Relaxed surfaces of Hf5Mg2O12 (P-1)

Miller indices refer to the conventional cell with roughly a = 6.1 Å, b = 6.1 Å, c = 6.1 Å, alpha = 99.5°, beta = 99.5°, gamma = 99.5°. A slab's termination, or an adsorbate's site, needn't be the most stable one. Unless it was free, the lattice is the bulk crystal's, which may come from another functional.

A (02-1) slab (20 Hf, 8 Mg and 48 O atoms), relaxed in r2SCAN:
76
Lattice="5.973 0 0 2.8484 12.498 0 0 0 25.928" pbc="T T F"
O 5.775 10.866 7.574
O 2.975 1.768 7.738
O 2.928 12.318 7.75
O 6.047 3.482 8.048
O 2.873 4.805 8.001
O 3.012 9.171 7.969
Hf 6.884 12.489 8.33
Hf 4.089 3.231 8.527
O 7.589 7.159 8.537
Mg 7.01 9.234 8.511
Mg 0.957 1.55 8.627
Hf 7.022 5.228 8.649
Hf 4.041 10.802 8.572
Hf 3.64 7.371 8.793
O 5.062 5.846 9.173
O 5.21 8.708 9.227
O 4.849 1.501 9.477
O 7.524 10.979 9.562
O 5.071 12.429 9.571
O 3.751 3.746 10.474
O 1.24 5.136 10.608
O 1.185 2.119 10.679
O 3.606 7.308 10.783
O 3.886 10.336 10.764
Hf 4.911 5.373 11.247
O 7.197 8.819 11.225
Hf 5.195 8.792 11.327
Mg 5.128 1.949 11.407
Hf 1.877 0.251 11.535
Hf 7.986 10.719 11.479
Hf 2.077 3.529 11.775
Mg 1.875 6.967 11.75
O 5.873 0.102 11.853
O 6.013 11.115 12.085
O 3.241 1.716 12.186
O 5.799 6.897 12.204
O 5.825 3.851 12.323
O 3.243 5.238 12.562
O 4.712 9.083 13.366
O 8.103 10.469 13.605
O 1.865 0.106 13.742
O 2.156 7.424 13.724
O 1.942 3.205 13.843
O 5.207 1.72 14.075
Mg 6.08 7.354 14.178
Hf 5.878 10.792 14.153
Hf 3.23 1.571 14.393
Hf 5.943 3.601 14.449
Mg 2.827 12.372 14.521
Hf 2.76 5.529 14.601
O 6.731 5.501 14.703
Hf 3.045 8.948 14.681
O 4.35 7.013 15.145
O 4.069 3.985 15.164
O 6.77 12.201 15.249
O 6.715 9.184 15.32
O 4.205 10.575 15.454
O 2.884 1.891 16.357
O 6.405 3.341 16.366
O 0.258 0.322 16.451
O 2.745 5.612 16.701
O 2.893 8.474 16.755
Hf 4.315 6.949 17.135
Mg 4.15 0.272 17.301
Hf 6.907 9.093 17.279
Hf 3.914 3.518 17.356
Mg 6.918 5.087 17.418
O 6.339 7.161 17.391
Hf 3.866 11.089 17.401
Hf 1.071 1.831 17.598
O 5.083 9.515 17.927
O 7.881 10.839 17.88
O 4.944 5.149 17.959
O 2.132 0.054 18.19
O 5.027 2.002 18.178
O 2.18 3.454 18.354

A (10-2) slab (20 Hf, 8 Mg and 48 O atoms), relaxed in r2SCAN:
76
Lattice="6.202 0 0 -2.8711 12.2354 0 0 0 25.6863" pbc="T T F"
O 0.86 5.108 7.415
O 4.032 6.896 7.518
O 1.556 9.272 7.797
O 4.121 3.609 7.879
O -1.993 10.347 7.907
O 1.369 12.148 7.876
Mg 2.824 5.311 8.049
Mg -0.175 6.801 8.152
Hf 0.091 10.499 8.313
O 1.848 0.548 8.371
Hf 3.282 8.429 8.491
Hf 3.307 12.085 8.54
Hf -0.105 3.87 8.586
Hf 3.407 1.876 8.681
O 5.518 1.775 9.106
O -0.72 8.508 9.12
O 1.804 3.235 9.218
O 2.138 6.832 9.397
O -0.601 5.487 9.554
O 0.327 10.659 10.238
O 3.237 8.92 10.547
O 3.133 11.81 10.456
O 3.42 1.841 10.727
O -0.176 3.323 11.091
O 3.31 4.838 11.091
Hf -0.855 8.909 11.097
Hf 1.923 3.397 11.327
Hf 5.412 1.321 11.412
Hf 2.448 6.941 11.366
Mg -0.463 12.149 11.43
Hf -0.93 5.213 11.534
Mg 2.116 10.293 11.519
O 4.533 7.099 11.708
O 0.97 8.401 11.94
O 1.07 5.478 12.03
O 1.186 1.341 12.142
O -1.345 10.53 12.183
O 1.337 12.09 12.333
O 2.218 3.369 13.353
O 5.24 1.883 13.544
O 4.901 4.929 13.503
O 2.585 7.058 13.746
O 2.485 9.981 13.656
O -0.978 8.36 13.978
Mg 1.439 5.166 14.167
Hf -1.717 10.246 14.153
Hf 1.014 1.903 14.274
Mg 4.018 3.31 14.256
Hf 1.107 8.518 14.321
Hf 1.633 12.062 14.359
Hf 4.41 6.55 14.589
O 0.245 10.621 14.595
O -2.471 12.136 14.596
O 3.006 1.383 14.96
O 0.318 6.539 15.139
O 0.423 3.649 15.23
O 3.228 4.8 15.448
O -2.046 9.972 16.133
O 1.417 8.628 16.289
O 1.751 12.224 16.469
O 0.908 1.449 16.58
O 4.275 6.951 16.566
Hf 3.019 1.348 17.006
Hf 0.248 3.374 17.147
Hf -2.542 11.589 17.101
Hf 0.274 7.03 17.196
O 4.578 2.676 17.315
Hf 3.464 4.96 17.373
Mg 3.73 8.658 17.535
Mg 0.731 10.148 17.637
O 2.186 3.311 17.811
O -0.654 5.113 17.779
O -0.566 11.851 17.807
O 1.999 6.187 17.89
O -0.477 8.563 18.168
O 2.695 10.351 18.271

A (010) slab (10 Hf, 4 Mg and 24 O atoms), relaxed in r2SCAN:
38
Lattice="5.973 0 0 0.9661 6.1148 0 0 0 26.0764" pbc="T T F"
O 2.047 1.618 7.608
O 1.085 4.348 7.57
Hf 0.986 0.007 7.986
O 5.022 0.532 8.145
Mg 5.299 4.739 8.574
O 3.319 4.693 8.834
Hf 1.87 3.066 8.935
O 5.875 3.025 9.416
O 0.909 0.468 9.937
Hf 5.004 1.318 10.027
O 3.11 1.909 10.361
O 5.243 5.505 10.582
Hf 3.257 5.515 11.007
O 1.899 3.982 11.065
Mg 6.014 4.131 11.931
O 5.251 2.064 11.966
Hf 3.047 2.571 12.371
O 1.923 0.729 12.535
O 3.945 4.363 12.631
O 6.218 5.553 13.446
O 1.302 3.072 13.541
Hf 6.151 1.23 13.706
O 3.947 1.737 14.11
Mg 4.15 5.785 14.146
O 2.292 5.934 15.011
Hf 0.933 4.401 15.07
O 4.921 4.411 15.495
O 6.087 1.892 15.715
Hf 4.194 2.483 16.049
O 2.316 3.333 16.139
O 3.323 0.776 16.66
Hf 1.355 0.735 17.142
O 0.872 5.222 17.242
Mg 4.865 5.177 17.502
O 4.175 3.269 17.931
Hf 2.238 3.794 18.091
O 1.177 2.183 18.468
O 3.106 5.568 18.506
